Relaxed surfaces of Rh3Mn4Pd2Cd3 (P4/mmm)

Miller indices refer to the conventional cell with roughly a = 3.0 Å, c = 21.0 Å. A slab's termination, or an adsorbate's site, needn't be the most stable one. Unless it was free, the lattice is the bulk crystal's, which may come from another functional.

A (001) slab (12 Cd, 16 Mn, 8 Pd and 12 Rh atoms), relaxed in r2SCAN:
48
Lattice="5.983 0 0 0 5.983 0 0 0 35.6311" pbc="T T F"
Cd 0 0 7.464
Cd 2.992 0 7.464
Cd 1.496 1.533 9.608
Cd 4.487 1.533 9.608
Cd 1.496 4.45 9.608
Cd 4.487 4.45 9.608
Pd 0 0 11.465
Pd 2.992 0 11.465
Pd 0 2.992 11.462
Pd 2.992 2.992 11.462
Mn 1.496 1.5 13.135
Mn 4.487 1.5 13.135
Mn 1.496 4.483 13.135
Mn 4.487 4.483 13.135
Rh 0 0 14.667
Rh 2.992 0 14.667
Rh 0 2.992 14.685
Rh 2.992 2.992 14.685
Mn 1.496 1.492 16.254
Mn 4.487 1.492 16.254
Mn 1.496 4.491 16.254
Mn 4.487 4.491 16.254
Rh 0 0 17.815
Rh 2.992 0 17.815
Rh 0 2.992 17.816
Rh 2.992 2.992 17.816
Mn 1.496 1.499 19.377
Mn 4.487 1.499 19.377
Mn 1.496 4.484 19.377
Mn 4.487 4.484 19.377
Rh 0 0 20.946
Rh 2.992 0 20.946
Rh 0 2.992 20.964
Rh 2.992 2.992 20.964
Mn 1.496 1.491 22.496
Mn 4.487 1.491 22.496
Mn 1.496 4.492 22.496
Mn 4.487 4.492 22.496
Pd 0 0 24.169
Pd 2.992 0 24.169
Pd 0 2.992 24.166
Pd 2.992 2.992 24.166
Cd 1.496 1.459 26.023
Cd 4.487 1.459 26.023
Cd 1.496 4.524 26.023
Cd 4.487 4.524 26.023
Cd 0 2.992 28.167
Cd 2.992 2.992 28.167

A (112) slab (18 Cd, 24 Mn, 12 Pd and 18 Rh atoms, net moment 0.3 μB), relaxed in r2SCAN with the first 30 atoms held:
72
Lattice="4.2306 0 0 0 21.6681 0 0 0 27.9717" pbc="T T F"
Rh 0 1.428 11.487
Pd 2.115 13.352 11.704
Mn 2.115 2.961 11.792
Mn 0 14.99 12.03
Pd 0 4.599 12.118
Rh 2.115 16.523 12.335
Cd 2.115 6.432 12.483
Mn 0 18.065 12.642
Cd 0 8.769 12.949
Rh 2.115 19.603 12.949
Mn 0 21.142 13.255
Cd 2.115 11.106 13.414
Rh 2.115 1.015 13.562
Pd 0 12.939 13.779
Mn 0 2.548 13.867
Mn 2.115 14.577 14.105
Pd 2.115 4.186 14.193
Rh 0 16.11 14.41
Cd 0 6.019 14.558
Mn 2.115 17.652 14.717
Cd 2.115 8.356 15.023
Rh 0 19.19 15.023
Mn 2.115 20.729 15.329
Cd 0 10.693 15.488
Rh 0 0.602 15.636
Mn 2.115 2.135 15.942
Pd 2.115 12.526 15.853
Mn 0 14.164 16.179
Pd 0 3.773 16.268
Rh 2.115 15.697 16.485
Cd 0 12.714 7.087
Pd 2.115 14.332 7.697
Mn 0 15.941 7.878
Rh 2.115 17.409 8.345
Mn 0 18.967 8.421
Cd 0 9.658 8.841
Rh 2.115 20.412 8.926
Mn 0 0.285 9.026
Cd 2.115 11.909 9.156
Rh 2.115 1.756 9.534
Mn 0 3.332 9.685
Pd 0 13.795 9.653
Cd 0 6.688 9.991
Mn 2.115 15.451 10.015
Pd 2.115 4.922 10.134
Rh 0 16.971 10.271
Mn 2.115 18.492 10.619
Cd 2.115 8.855 10.703
Rh 0 20.017 10.884
Mn 2.115 21.548 11.222
Cd 0 11.52 11.347
Cd 2.115 5.605 16.624
Mn 0 17.245 16.749
Rh 2.115 18.776 17.088
Cd 0 8.27 17.268
Mn 0 20.301 17.353
Rh 2.115 0.154 17.701
Pd 0 12.203 17.838
Mn 0 1.674 17.956
Cd 2.115 10.437 17.98
Pd 2.115 3.33 18.319
Mn 2.115 13.793 18.287
Rh 0 15.369 18.437
Cd 0 5.216 18.815
Mn 2.115 16.84 18.945
Rh 0 18.381 19.046
Cd 2.115 7.467 19.131
Mn 2.115 19.827 19.551
Rh 0 21.384 19.627
Mn 2.115 1.184 20.093
Pd 0 2.793 20.275
Cd 2.115 4.411 20.885

A (105) slab (30 Cd, 40 Mn, 20 Pd and 30 Rh atoms), relaxed in r2SCAN with the first 46 atoms held:
120
Lattice="5.983 0 0 2.9915 25.9872 0 0 0 27.7808" pbc="T T F"
Mn 4.487 13.513 11.764
Mn 7.479 13.513 11.764
Rh 2.992 11.366 12.083
Rh 5.983 11.366 12.083
Mn 1.496 9.227 12.406
Mn 4.487 9.227 12.406
Cd 4.487 24.979 12.519
Cd 7.479 24.979 12.519
Cd 2.992 1.802 12.667
Cd 5.983 1.802 12.667
Pd 2.992 7 12.668
Pd 5.983 7 12.668
Pd 2.992 22.59 12.666
Pd 5.983 22.59 12.666
Cd 1.496 4.611 12.816
Cd 4.487 4.611 12.816
Mn 4.487 20.364 12.928
Mn 7.479 20.364 12.928
Rh 2.992 18.225 13.252
Rh 5.983 18.225 13.252
Mn 4.487 16.078 13.57
Mn 7.479 16.078 13.57
Rh 2.992 13.934 13.89
Rh 5.983 13.934 13.89
Mn 1.496 11.791 14.211
Mn 4.487 11.791 14.211
Rh 2.992 9.644 14.529
Rh 5.983 9.644 14.529
Mn 1.496 7.505 14.853
Mn 4.487 7.505 14.853
Cd 4.487 23.257 14.965
Cd 7.479 23.257 14.965
Cd 2.992 0.08 15.114
Cd 5.983 0.08 15.114
Pd 2.992 5.278 15.114
Pd 5.983 5.278 15.114
Pd 2.992 20.869 15.113
Pd 5.983 20.869 15.113
Cd 1.496 2.889 15.262
Cd 4.487 2.889 15.262
Mn 4.487 18.642 15.375
Mn 7.479 18.642 15.375
Rh 2.992 16.503 15.698
Rh 5.983 16.503 15.698
Mn 4.487 14.356 16.016
Mn 7.479 14.356 16.016
Rh 2.992 15.11 7.421
Rh 5.983 15.11 7.421
Mn 4.487 13.057 7.477
Mn 7.479 13.057 7.477
Pd 2.992 10.855 7.817
Pd 5.983 10.855 7.817
Cd 1.496 8.553 7.887
Cd 4.487 8.553 7.887
Mn 4.487 19.463 8.729
Mn 7.479 19.463 8.729
Rh 2.992 17.396 9.027
Rh 5.983 17.396 9.027
Mn 4.487 15.265 9.42
Mn 7.479 15.265 9.42
Rh 2.992 13.09 9.652
Rh 5.983 13.09 9.652
Cd 1.496 0.697 9.761
Cd 4.487 0.697 9.761
Cd 2.992 3.46 10.011
Cd 5.983 3.46 10.011
Mn 1.496 10.933 9.994
Mn 4.487 10.933 9.994
Pd 2.992 8.624 10.235
Pd 5.983 8.624 10.235
Cd 1.496 6.234 10.271
Cd 4.487 6.234 10.271
Pd 2.992 24.374 10.307
Pd 5.983 24.374 10.307
Mn 4.487 22.137 10.462
Mn 7.479 22.137 10.462
Rh 2.992 20.002 10.775
Rh 5.983 20.002 10.775
Mn 4.487 17.8 11.11
Mn 7.479 17.8 11.11
Rh 2.992 15.642 11.511
Rh 5.983 15.642 11.511
Rh 2.992 12.228 16.271
Rh 5.983 12.228 16.271
Mn 1.496 10.073 16.672
Mn 4.487 10.073 16.672
Rh 2.992 7.876 17.008
Rh 5.983 7.876 17.008
Mn 1.496 5.744 17.315
Mn 4.487 5.744 17.315
Cd 4.487 21.568 17.401
Cd 7.479 21.568 17.401
Pd 2.992 3.51 17.471
Pd 5.983 3.51 17.471
Pd 2.992 19.176 17.581
Pd 5.983 19.176 17.581
Mn 4.487 16.925 17.794
Mn 7.479 16.925 17.794
Cd 2.992 24.478 17.849
Cd 5.983 24.478 17.849
Cd 1.496 1.22 18.062
Cd 4.487 1.22 18.062
Rh 2.992 14.774 18.131
Rh 5.983 14.774 18.131
Mn 1.496 12.609 18.362
Mn 4.487 12.609 18.362
Rh 2.992 10.487 18.758
Rh 5.983 10.487 18.758
Mn 1.496 8.417 19.053
Mn 4.487 8.417 19.053
Pd 2.992 17.068 19.943
Pd 5.983 17.068 19.943
Cd 4.487 19.381 20.029
Cd 7.479 19.381 20.029
Cd 2.992 22.058 20.033
Cd 5.983 22.058 20.033
Mn 4.487 14.861 20.304
Mn 7.479 14.861 20.304
Rh 2.992 12.802 20.354
Rh 5.983 12.802 20.354

A (104) slab (24 Cd, 32 Mn, 16 Pd and 24 Rh atoms), relaxed in r2SCAN:
96
Lattice="5.983 0 0 0 24.3884 0 0 0 25.2821" pbc="T T F"
Rh 0 15.727 7.476
Rh 2.992 15.727 7.476
Mn 1.496 13.663 7.733
Mn 4.487 13.663 7.733
Mn 1.496 20.4 8.302
Mn 4.487 20.4 8.302
Cd 1.496 3.436 8.439
Cd 4.487 3.436 8.439
Cd 0 6.276 8.436
Cd 2.992 6.276 8.436
Pd 0 11.487 8.382
Pd 2.992 11.487 8.382
Cd 1.496 9.106 8.509
Cd 4.487 9.106 8.509
Rh 0 18.315 8.749
Rh 2.992 18.315 8.749
Pd 0 1.212 9.291
Pd 2.992 1.212 9.291
Mn 1.496 16.27 9.407
Mn 4.487 16.27 9.407
Mn 1.496 23.367 9.664
Mn 4.487 23.367 9.664
Rh 0 14.127 9.842
Rh 2.992 14.127 9.842
Rh 0 21.278 10.221
Rh 2.992 21.278 10.221
Mn 1.496 12.058 10.466
Mn 4.487 12.058 10.466
Mn 1.496 19.093 10.741
Mn 4.487 19.093 10.741
Pd 0 9.843 10.856
Pd 2.992 9.843 10.856
Cd 0 4.851 11.242
Cd 2.992 4.851 11.242
Cd 1.496 7.523 11.257
Cd 4.487 7.523 11.257
Cd 1.496 2.186 11.392
Cd 4.487 2.186 11.392
Rh 0 17.004 11.42
Rh 2.992 17.004 11.42
Pd 0 24.143 11.773
Pd 2.992 24.143 11.773
Mn 1.496 14.863 11.86
Mn 4.487 14.863 11.86
Mn 1.496 21.963 12.314
Mn 4.487 21.963 12.314
Rh 0 12.802 12.491
Rh 2.992 12.802 12.491
Rh 0 19.829 12.791
Rh 2.992 19.829 12.791
Mn 1.496 10.668 12.968
Mn 4.487 10.668 12.968
Mn 1.496 17.768 13.422
Mn 4.487 17.768 13.422
Pd 0 8.488 13.509
Pd 2.992 8.488 13.509
Cd 1.496 6.057 13.89
Cd 4.487 6.057 13.89
Rh 0 15.627 13.862
Rh 2.992 15.627 13.862
Cd 1.496 0.72 14.025
Cd 4.487 0.72 14.025
Cd 0 3.392 14.04
Cd 2.992 3.392 14.04
Pd 0 22.788 14.426
Pd 2.992 22.788 14.426
Mn 1.496 13.538 14.541
Mn 4.487 13.538 14.541
Mn 1.496 20.573 14.816
Mn 4.487 20.573 14.816
Rh 0 11.353 15.061
Rh 2.992 11.353 15.061
Rh 0 18.504 15.44
Rh 2.992 18.504 15.44
Mn 1.496 9.264 15.618
Mn 4.487 9.264 15.618
Mn 1.496 16.361 15.875
Mn 4.487 16.361 15.875
Pd 0 7.031 15.991
Pd 2.992 7.031 15.991
Rh 0 14.316 16.533
Rh 2.992 14.316 16.533
Cd 0 1.967 16.846
Cd 2.992 1.967 16.846
Cd 1.496 4.807 16.843
Cd 4.487 4.807 16.843
Cd 1.496 23.525 16.773
Cd 4.487 23.525 16.773
Pd 0 21.144 16.9
Pd 2.992 21.144 16.9
Mn 1.496 12.231 16.98
Mn 4.487 12.231 16.98
Mn 1.496 18.968 17.549
Mn 4.487 18.968 17.549
Rh 0 16.904 17.806
Rh 2.992 16.904 17.806

A (001) slab (6 Cd, 8 Mn, 4 Pd and 6 Rh atoms), relaxed in r2SCAN with the first 14 atoms held:
24
Lattice="4.2306 0 0 0 4.2306 0 0 0 33.2481" pbc="T T F"
Rh 0 0 12.292
Rh 2.115 2.115 12.292
Mn 2.115 0 13.864
Mn 0 2.115 13.864
Rh 0 0 15.433
Rh 2.115 2.115 15.433
Mn 2.115 0 17.001
Mn 0 2.115 17.001
Rh 0 0 18.573
Rh 2.115 2.115 18.573
Mn 2.115 0 20.136
Mn 0 2.115 20.136
Pd 0 0 21.807
Pd 2.115 2.115 21.807
Cd 2.115 0 7.221
Cd 0 2.115 7.221
Pd 0 0 9.052
Pd 2.115 2.115 9.052
Mn 2.115 0 10.748
Mn 0 2.115 10.748
Cd 2.115 0 23.664
Cd 0 2.115 23.664
Cd 0 0 26.144
Cd 2.115 2.115 26.144

A (114) slab (18 Cd, 24 Mn, 12 Pd and 18 Rh atoms, net moment 0.2 μB), relaxed in r2SCAN with the first 44 atoms held:
72
Lattice="4.2306 0 0 0 22.8736 0 0 0 30.3044" pbc="T T F"
Mn 2.115 16.721 11.624
Pd 2.115 11.474 11.812
Mn 0 0.458 11.979
Cd 0 6.742 12.204
Rh 0 18.179 12.204
Mn 0 13.026 12.43
Pd 2.115 2.009 12.597
Mn 2.115 19.636 12.785
Rh 2.115 14.478 13.008
Cd 2.115 8.956 13.086
Cd 0 3.745 13.288
Rh 0 21.097 13.366
Mn 0 15.939 13.589
Pd 0 10.692 13.777
Mn 2.115 22.549 13.944
Cd 2.115 5.959 14.17
Rh 2.115 17.396 14.17
Mn 2.115 12.244 14.395
Pd 0 1.227 14.562
Mn 0 18.854 14.75
Rh 0 13.696 14.973
Cd 0 8.173 15.051
Cd 2.115 2.963 15.253
Rh 2.115 20.314 15.331
Mn 2.115 15.156 15.555
Pd 2.115 9.909 15.742
Mn 0 21.766 15.91
Cd 0 5.177 16.135
Rh 0 16.614 16.135
Mn 0 11.461 16.36
Pd 2.115 0.444 16.527
Mn 2.115 18.071 16.715
Rh 2.115 12.913 16.938
Cd 2.115 7.391 17.016
Cd 0 2.18 17.219
Rh 0 19.532 17.297
Mn 0 14.374 17.52
Pd 0 9.127 17.708
Mn 2.115 20.984 17.875
Cd 2.115 4.394 18.1
Rh 2.115 15.831 18.1
Mn 2.115 10.679 18.325
Pd 0 22.536 18.493
Mn 0 17.289 18.68
Cd 0 11.904 7.055
Pd 2.115 13.33 7.996
Cd 0 8.652 8.38
Mn 0 14.825 8.468
Cd 2.115 10.714 8.974
Rh 2.115 16.106 9.209
Mn 0 17.625 9.588
Pd 0 12.384 9.83
Cd 2.115 7.579 10.229
Rh 2.115 18.945 10.335
Mn 2.115 13.873 10.525
Mn 0 20.442 10.745
Rh 0 15.296 11.042
Cd 0 9.862 11.135
Rh 2.115 21.816 11.504
Rh 0 12.197 18.801
Cd 2.115 1.389 19.217
Rh 2.115 18.72 19.266
Mn 2.115 13.567 19.566
Mn 0 20.128 19.772
Rh 0 15.063 19.966
Pd 2.115 21.645 20.463
Mn 2.115 16.38 20.717
Rh 0 17.904 21.095
Cd 0 0.345 21.214
Mn 2.115 19.166 21.834
Pd 0 20.654 22.307
Cd 2.115 22.006 23.271

A (111) slab (30 Cd, 40 Mn, 20 Pd and 30 Rh atoms), relaxed in r2SCAN with the first 44 atoms held:
120
Lattice="4.2306 0 0 0 42.7121 0 0 0 24.6685" pbc="T T F"
Rh 0 2.706 10.422
Rh 2.115 24.062 10.422
Mn 2.115 4.261 10.577
Mn 0 25.618 10.577
Pd 0 5.924 10.743
Pd 2.115 27.28 10.743
Cd 2.115 7.783 10.928
Cd 0 29.139 10.928
Cd 0 10.154 11.164
Cd 2.115 31.51 11.164
Cd 2.115 12.525 11.4
Cd 0 33.882 11.4
Pd 0 14.385 11.585
Pd 2.115 35.741 11.585
Mn 2.115 16.047 11.75
Mn 0 37.403 11.75
Rh 0 17.602 11.905
Rh 2.115 38.958 11.905
Mn 2.115 19.167 12.061
Mn 0 40.523 12.061
Rh 0 20.728 12.216
Rh 2.115 42.084 12.216
Mn 0 0.932 12.372
Mn 2.115 22.288 12.372
Rh 2.115 2.497 12.527
Rh 0 23.853 12.527
Mn 0 4.052 12.682
Mn 2.115 25.408 12.682
Pd 2.115 5.714 12.848
Pd 0 27.07 12.848
Cd 0 7.573 13.033
Cd 2.115 28.93 13.033
Cd 2.115 9.945 13.269
Cd 0 31.301 13.269
Cd 0 12.316 13.505
Cd 2.115 33.672 13.505
Pd 2.115 14.175 13.69
Pd 0 35.531 13.69
Mn 0 15.838 13.855
Mn 2.115 37.194 13.855
Rh 2.115 17.393 14.01
Rh 0 38.749 14.01
Mn 0 18.957 14.166
Mn 2.115 40.313 14.166
Cd 2.115 13.231 7.092
Cd 0 34.587 7.092
Pd 0 14.915 7.531
Mn 2.115 16.557 7.536
Pd 2.115 36.271 7.531
Mn 0 37.913 7.536
Rh 0 18.07 7.845
Mn 2.115 19.636 7.787
Rh 2.115 39.426 7.845
Mn 0 40.992 7.787
Mn 0 1.33 8.098
Rh 0 21.136 8.132
Mn 2.115 22.686 8.098
Rh 2.115 42.492 8.132
Rh 2.115 2.847 8.446
Mn 0 4.432 8.448
Rh 0 24.203 8.446
Mn 2.115 25.788 8.448
Cd 0 7.862 8.585
Cd 2.115 29.218 8.585
Pd 2.115 6.07 8.734
Pd 0 27.426 8.734
Cd 2.115 10.182 8.862
Cd 0 31.538 8.862
Cd 0 12.624 9.207
Cd 2.115 33.98 9.207
Pd 2.115 14.606 9.506
Pd 0 35.962 9.506
Mn 0 16.297 9.703
Mn 2.115 37.653 9.703
Rh 2.115 17.839 9.803
Rh 0 39.195 9.803
Mn 0 19.388 10.002
Mn 2.115 40.744 10.002
Rh 2.115 20.939 10.132
Rh 0 42.296 10.132
Mn 2.115 1.138 10.306
Mn 0 22.494 10.306
Rh 2.115 20.522 14.302
Rh 0 41.878 14.302
Mn 2.115 0.714 14.437
Mn 0 22.07 14.437
Rh 0 2.264 14.636
Rh 2.115 23.62 14.636
Mn 2.115 3.806 14.752
Mn 0 25.162 14.752
Pd 0 5.475 14.959
Pd 2.115 26.831 14.959
Cd 2.115 7.343 15.1
Cd 0 28.699 15.1
Cd 0 10.247 15.721
Pd 0 14.058 15.706
Cd 2.115 31.603 15.721
Pd 2.115 35.414 15.706
Cd 2.115 12.355 16.02
Mn 2.115 15.681 15.99
Rh 0 17.241 16.003
Cd 0 33.711 16.02
Mn 0 37.037 15.99
Rh 2.115 38.597 16.003
Mn 2.115 18.775 16.339
Rh 0 20.329 16.319
Mn 0 40.131 16.339
Rh 2.115 41.685 16.319
Rh 2.115 2.03 16.596
Rh 0 23.386 16.596
Mn 0 0.47 16.651
Mn 2.115 21.827 16.651
Mn 0 3.566 16.913
Pd 2.115 5.222 16.927
Mn 2.115 24.922 16.913
Pd 0 26.578 16.927
Cd 0 6.96 17.401
Cd 2.115 9.145 17.403
Cd 2.115 28.316 17.401
Cd 0 30.501 17.403

A (111) slab (30 Cd, 40 Mn, 20 Pd and 30 Rh atoms, net moment 0.4 μB), relaxed in r2SCAN with the first 46 atoms held:
120
Lattice="4.2306 0 0 0 42.7121 0 0 0 24.9046" pbc="T T F"
Mn 0 0.932 10.503
Mn 2.115 22.288 10.503
Rh 2.115 2.497 10.658
Rh 0 23.853 10.658
Mn 0 4.052 10.813
Mn 2.115 25.408 10.813
Pd 2.115 5.714 10.979
Pd 0 27.07 10.979
Cd 0 7.573 11.164
Cd 2.115 28.93 11.164
Cd 2.115 9.945 11.4
Cd 0 31.301 11.4
Cd 0 12.316 11.636
Cd 2.115 33.672 11.636
Pd 2.115 14.175 11.821
Pd 0 35.531 11.821
Mn 0 15.838 11.986
Mn 2.115 37.194 11.986
Rh 2.115 17.393 12.141
Rh 0 38.749 12.141
Mn 0 18.957 12.297
Mn 2.115 40.313 12.297
Rh 2.115 20.518 12.452
Rh 0 41.874 12.452
Mn 2.115 0.723 12.608
Mn 0 22.079 12.608
Rh 0 2.287 12.763
Rh 2.115 23.643 12.763
Mn 2.115 3.842 12.918
Mn 0 25.198 12.918
Pd 0 5.505 13.084
Pd 2.115 26.861 13.084
Cd 2.115 7.364 13.269
Cd 0 28.72 13.269
Cd 0 9.735 13.505
Cd 2.115 31.091 13.505
Cd 2.115 12.106 13.741
Cd 0 33.463 13.741
Pd 0 13.966 13.926
Pd 2.115 35.322 13.926
Mn 2.115 15.628 14.091
Mn 0 36.984 14.091
Rh 0 17.183 14.246
Rh 2.115 38.539 14.246
Mn 2.115 18.747 14.402
Mn 0 40.104 14.402
Cd 2.115 10.709 7.294
Cd 0 12.942 7.273
Cd 2.115 34.404 7.306
Pd 2.115 14.677 7.74
Mn 0 16.333 7.754
Pd 0 36.08 7.757
Mn 2.115 37.709 7.766
Mn 0 19.422 8.018
Mn 2.115 40.779 8.019
Rh 2.115 17.861 8.074
Rh 0 39.219 8.077
Mn 2.115 1.118 8.326
Rh 2.115 20.917 8.348
Mn 0 22.475 8.331
Rh 0 42.271 8.351
Cd 2.115 7.529 8.64
Rh 0 2.649 8.667
Mn 2.115 4.209 8.677
Rh 2.115 24.012 8.667
Mn 0 25.578 8.681
Cd 0 28.995 8.816
Pd 0 5.831 8.967
Cd 0 9.642 9.011
Pd 2.115 27.213 8.965
Cd 2.115 31.355 9.063
Cd 0 33.798 9.437
Cd 2.115 12.554 9.57
Pd 0 14.414 9.708
Pd 2.115 35.759 9.738
Mn 2.115 16.088 9.919
Mn 0 37.448 9.94
Rh 0 17.625 10.033
Rh 2.115 38.986 10.038
Mn 2.115 19.177 10.234
Mn 0 40.537 10.236
Rh 0 20.724 10.366
Rh 2.115 42.085 10.366
Rh 0 20.307 14.538
Rh 2.115 41.668 14.539
Mn 0 0.503 14.671
Mn 2.115 21.855 14.669
Rh 2.115 2.055 14.871
Rh 0 23.406 14.867
Mn 0 3.592 14.985
Mn 2.115 24.944 14.965
Pd 2.115 5.266 15.196
Pd 0 26.633 15.167
Cd 0 7.126 15.334
Cd 2.115 28.594 15.467
Cd 0 31.037 15.842
Cd 2.115 10.038 15.894
Pd 2.115 13.848 15.938
Pd 0 35.179 15.939
Cd 2.115 33.397 16.088
Mn 0 15.471 16.228
Rh 2.115 17.031 16.238
Mn 2.115 36.814 16.224
Rh 0 38.38 16.237
Cd 0 12.151 16.265
Mn 0 18.562 16.578
Rh 2.115 20.121 16.554
Mn 2.115 39.917 16.574
Rh 0 41.475 16.557
Rh 0 1.819 16.831
Rh 2.115 23.174 16.827
Mn 2.115 0.258 16.887
Mn 0 21.613 16.886
Mn 0 24.683 17.138
Pd 2.115 26.312 17.148
Mn 2.115 3.347 17.15
Pd 0 5.003 17.164
Cd 2.115 6.738 17.632
Cd 0 8.971 17.611
Cd 0 27.988 17.598

A (110) slab (18 Cd, 24 Mn, 12 Pd and 18 Rh atoms), relaxed in r2SCAN:
72
Lattice="4.2306 0 0 0 21.2511 0 0 0 24.9566" pbc="T T F"
Cd 0 8.063 6.98
Cd 2.115 10.641 7.04
Cd 0 13.205 6.961
Mn 0 1.531 7.126
Mn 0 19.732 7.123
Mn 0 4.624 7.175
Mn 0 16.639 7.164
Rh 2.115 0.005 7.34
Pd 2.115 6.262 7.291
Pd 2.115 15.002 7.278
Rh 2.115 3.071 7.358
Rh 2.115 18.191 7.351
Cd 2.115 8.255 9.23
Cd 0 10.628 9.214
Cd 2.115 13.004 9.213
Rh 0 0.003 9.323
Rh 0 3.125 9.322
Pd 0 6.366 9.28
Pd 0 14.892 9.266
Rh 0 18.133 9.315
Mn 2.115 1.562 9.382
Mn 2.115 4.678 9.361
Mn 2.115 16.58 9.352
Mn 2.115 19.696 9.379
Mn 0 1.573 11.419
Mn 0 4.741 11.423
Pd 2.115 6.418 11.419
Cd 0 8.265 11.393
Cd 2.115 10.626 11.382
Cd 0 12.989 11.376
Pd 2.115 14.835 11.406
Mn 0 16.512 11.413
Rh 2.115 18.098 11.449
Mn 0 19.681 11.415
Rh 2.115 0.001 11.458
Rh 2.115 3.155 11.456
Rh 0 -0.001 13.499
Mn 2.115 1.57 13.541
Rh 0 3.153 13.508
Mn 2.115 4.739 13.544
Pd 0 14.833 13.537
Mn 2.115 16.51 13.534
Rh 0 18.096 13.501
Mn 2.115 19.678 13.538
Pd 0 6.416 13.551
Cd 2.115 8.262 13.581
Cd 0 10.625 13.575
Cd 2.115 12.987 13.563
Mn 0 1.555 15.578
Rh 2.115 3.118 15.641
Mn 0 4.671 15.605
Mn 0 16.573 15.595
Rh 2.115 18.126 15.635
Mn 0 19.69 15.575
Rh 2.115 21.248 15.633
Pd 2.115 6.359 15.69
Cd 0 8.247 15.743
Cd 2.115 10.623 15.743
Cd 0 12.996 15.727
Pd 2.115 14.885 15.676
Rh 0 3.06 17.605
Rh 0 18.18 17.599
Rh 0 21.246 17.617
Pd 0 6.249 17.679
Pd 0 14.989 17.666
Mn 2.115 1.519 17.833
Mn 2.115 4.612 17.792
Mn 2.115 16.627 17.782
Mn 2.115 19.72 17.83
Cd 0 10.61 17.917
Cd 2.115 8.046 17.995
Cd 2.115 13.188 17.976

A (114) slab (18 Cd, 24 Mn, 12 Pd and 18 Rh atoms, net moment 0.1 μB), relaxed in r2SCAN with the first 38 atoms held:
72
Lattice="4.2306 0 0 0 22.8736 0 0 0 28.922" pbc="T T F"
Cd 0 6.742 11.513
Rh 0 18.179 11.513
Mn 0 13.026 11.738
Pd 2.115 2.009 11.906
Mn 2.115 19.636 12.093
Rh 2.115 14.478 12.317
Cd 2.115 8.956 12.395
Cd 0 3.745 12.597
Rh 0 21.097 12.675
Mn 0 15.939 12.898
Pd 0 10.692 13.086
Mn 2.115 22.549 13.253
Cd 2.115 5.959 13.478
Rh 2.115 17.396 13.478
Mn 2.115 12.244 13.704
Pd 0 1.227 13.871
Mn 0 18.854 14.059
Rh 0 13.696 14.282
Cd 0 8.173 14.36
Cd 2.115 2.963 14.562
Rh 2.115 20.314 14.64
Mn 2.115 15.156 14.863
Pd 2.115 9.909 15.051
Mn 0 21.766 15.218
Cd 0 5.177 15.444
Rh 0 16.614 15.444
Mn 0 11.461 15.669
Pd 2.115 0.444 15.836
Mn 2.115 18.071 16.024
Rh 2.115 12.913 16.247
Cd 2.115 7.391 16.325
Cd 0 2.18 16.527
Rh 0 19.532 16.605
Mn 0 14.374 16.829
Pd 0 9.127 17.016
Mn 2.115 20.984 17.184
Cd 2.115 4.394 17.409
Rh 2.115 15.831 17.409
Pd 2.115 13.332 7.395
Mn 0 14.782 7.823
Cd 2.115 10.747 8.377
Rh 2.115 16.107 8.554
Mn 0 17.613 8.901
Pd 0 12.348 9.134
Cd 2.115 7.513 9.553
Rh 2.115 18.926 9.651
Mn 2.115 13.85 9.847
Mn 0 20.437 10.047
Cd 0 9.756 10.313
Rh 0 15.305 10.375
Cd 2.115 4.527 10.581
Rh 2.115 21.806 10.816
Mn 2.115 16.733 10.988
Pd 2.115 11.463 11.133
Mn 0 0.465 11.261
Mn 2.115 10.672 17.66
Pd 0 22.547 17.789
Mn 0 17.277 17.934
Rh 0 12.203 18.106
Cd 0 6.609 18.341
Rh 2.115 18.705 18.547
Cd 2.115 1.38 18.609
Mn 2.115 13.572 18.875
Mn 0 20.16 19.075
Rh 0 15.083 19.271
Cd 0 3.623 19.369
Pd 2.115 21.662 19.788
Mn 2.115 16.397 20.021
Rh 0 17.903 20.368
Cd 0 0.389 20.545
Mn 2.115 19.227 21.099
Pd 0 20.678 21.527
